Relaxed surfaces of Cu8GeTeS5 (Pmn21)

Miller indices refer to the conventional cell with roughly a = 7.2 Å, b = 7.1 Å, c = 10.0 Å. A slab's termination, or an adsorbate's site, needn't be the most stable one. Unless it was free, the lattice is the bulk crystal's, which may come from another functional.

A (010) slab (32 Cu, 4 Ge, 20 S and 4 Te atoms), relaxed in r2SCAN:
60
Lattice="6.9605 0 0 0 10.0896 0 0 0 28.4632" pbc="T T F"
S 0 3.555 7.103
Cu 1.333 2.273 8.334
Cu 5.627 2.273 8.334
S 1.827 6.312 8.644
S 5.134 6.312 8.644
Te 0 9.84 8.569
Ge 0 5.064 8.716
S 3.48 2.511 9.007
Cu 3.48 4.764 8.952
Cu 2.162 0.483 9.712
Cu 4.799 0.483 9.712
Cu 1.297 7.981 10.118
Cu 5.663 7.981 10.118
Cu 0 1.671 10.465
S 3.48 8.951 10.636
Cu 3.48 6.612 10.651
S 0 4.064 10.782
Cu 2.167 2.926 10.983
Cu 4.793 2.926 10.983
Cu 1.31 5.941 11.889
Cu 5.65 5.941 11.889
S 0 7.773 12.205
Te 3.48 4.774 12.519
S 1.687 1.277 12.62
S 5.273 1.277 12.62
Ge 3.48 10.07 12.616
Cu 0 9.833 13.294
Cu 1.549 7.573 13.897
Cu 5.411 7.573 13.897
S 0 3.658 14.195
S 3.48 8.703 14.268
Cu 1.931 2.528 14.566
Cu 5.029 2.528 14.566
Cu 3.48 4.789 15.169
Ge 0 5.025 15.847
S 1.793 6.322 15.843
S 5.168 6.322 15.843
Te 0 9.819 15.944
S 3.48 2.728 16.258
Cu 2.17 0.896 16.574
Cu 4.791 0.896 16.574
Cu 1.313 7.97 17.48
Cu 5.648 7.97 17.48
S 3.48 9.109 17.681
Cu 0 1.567 17.812
S 0 3.907 17.827
Cu 3.48 6.716 17.999
Cu 2.183 2.937 18.345
Cu 4.777 2.937 18.345
Cu 1.318 5.527 18.751
Cu 5.642 5.527 18.751
S 0 7.556 19.456
Cu 0 9.809 19.511
Ge 3.48 0.019 19.747
S 1.654 1.268 19.82
S 5.307 1.268 19.82
Te 3.48 4.795 19.894
Cu 2.147 7.318 20.129
Cu 4.814 7.318 20.129
S 3.48 8.6 21.36

A (110) slab (48 Cu, 6 Ge, 30 S and 6 Te atoms), relaxed in r2SCAN with the first 40 atoms held:
90
Lattice="9.9976 0 0 0 10.0896 0 0 0 29.0612" pbc="T T F"
Cu 4.34 4.729 11.422
Cu 1.256 7.94 11.435
Cu 2.381 0.866 11.481
Cu 6.577 7.499 11.938
S 8.856 7.716 11.891
Cu 5.844 2.455 12.126
S 3.565 2.671 12.174
Cu 1.167 2.895 12.63
Cu 0.042 5.91 12.584
Cu 8.081 9.774 12.642
S 5.035 6.258 13.114
Cu 2.567 6.461 13.142
S 2.572 9.04 13.137
S 7.368 3.595 13.334
Cu 4.222 0.866 13.379
S 9.75 1.213 13.389
Cu 8.738 7.499 14.167
Ge 6.152 4.927 14.513
Cu 4.233 7.94 14.504
Te 6.17 9.818 14.495
Ge 1.117 9.972 14.548
Cu 3.036 2.895 14.557
Te 1.099 4.773 14.566
Cu 8.528 2.455 14.894
Cu 3.047 5.91 15.683
S 7.516 6.258 15.672
S 9.899 8.64 15.727
S 2.234 1.213 15.947
Cu 4.702 1.417 15.919
S 4.697 3.995 15.925
Cu 9.186 4.729 16.419
Cu 6.102 7.94 16.432
Cu 7.227 0.866 16.477
Cu 1.425 7.499 16.935
S 3.704 7.716 16.887
Cu 0.692 2.455 17.123
S 8.411 2.671 17.171
Cu 6.013 2.895 17.626
Cu 4.888 5.91 17.58
Cu 2.929 9.774 17.639
S 8.874 2.454 6.552
Cu 8.681 0.583 7.582
Cu 9.062 4.281 7.694
Cu 7.028 2.731 7.807
Cu 0.65 2.186 7.978
S 5.093 1.397 8.142
S 0.045 6.192 8.109
S 7.627 8.821 8.097
S 2.48 3.478 8.342
Cu 2.948 1.101 8.908
Te 6.155 4.728 9.344
Ge 6.353 0.064 9.351
Ge 1.349 5.023 9.438
Cu 6.534 7.168 9.416
Te 0.877 9.904 9.391
Cu 9.048 7.637 9.514
Cu 4.26 2.907 9.83
Cu 8.215 3.208 9.972
Cu 3.09 8.862 10.039
S 5.202 8.68 10.547
S 2.713 6.359 10.637
S 7.417 1.244 10.94
Cu 8.062 5.66 10.876
Cu 9.813 1.405 11.049
S 0.01 4.076 11.017
Cu 7.454 6.449 18.012
S 7.259 9.121 18.044
S 9.849 6.289 18.121
Cu 9.204 0.615 18.185
S 4.556 1.314 18.425
S 2.067 3.635 18.514
Cu 4.179 3.817 19.023
Cu 9.051 8.253 19.089
Cu 3.009 7.952 19.232
Cu 8.219 2.592 19.547
Cu 0.735 2.123 19.645
Ge 5.92 10.068 19.623
Te 6.392 4.859 19.67
Ge 0.916 5.109 19.711
Te 1.114 9.773 19.717
Cu 4.321 6.146 20.153
S 4.789 8.523 20.719
S 2.175 6.442 20.919
S 7.224 1.148 20.953
S 9.639 3.776 20.964
Cu 6.619 7.231 21.083
Cu 0.241 7.775 21.255
Cu 8.204 9.326 21.367
Cu 8.585 5.627 21.479
S 8.392 7.499 22.509
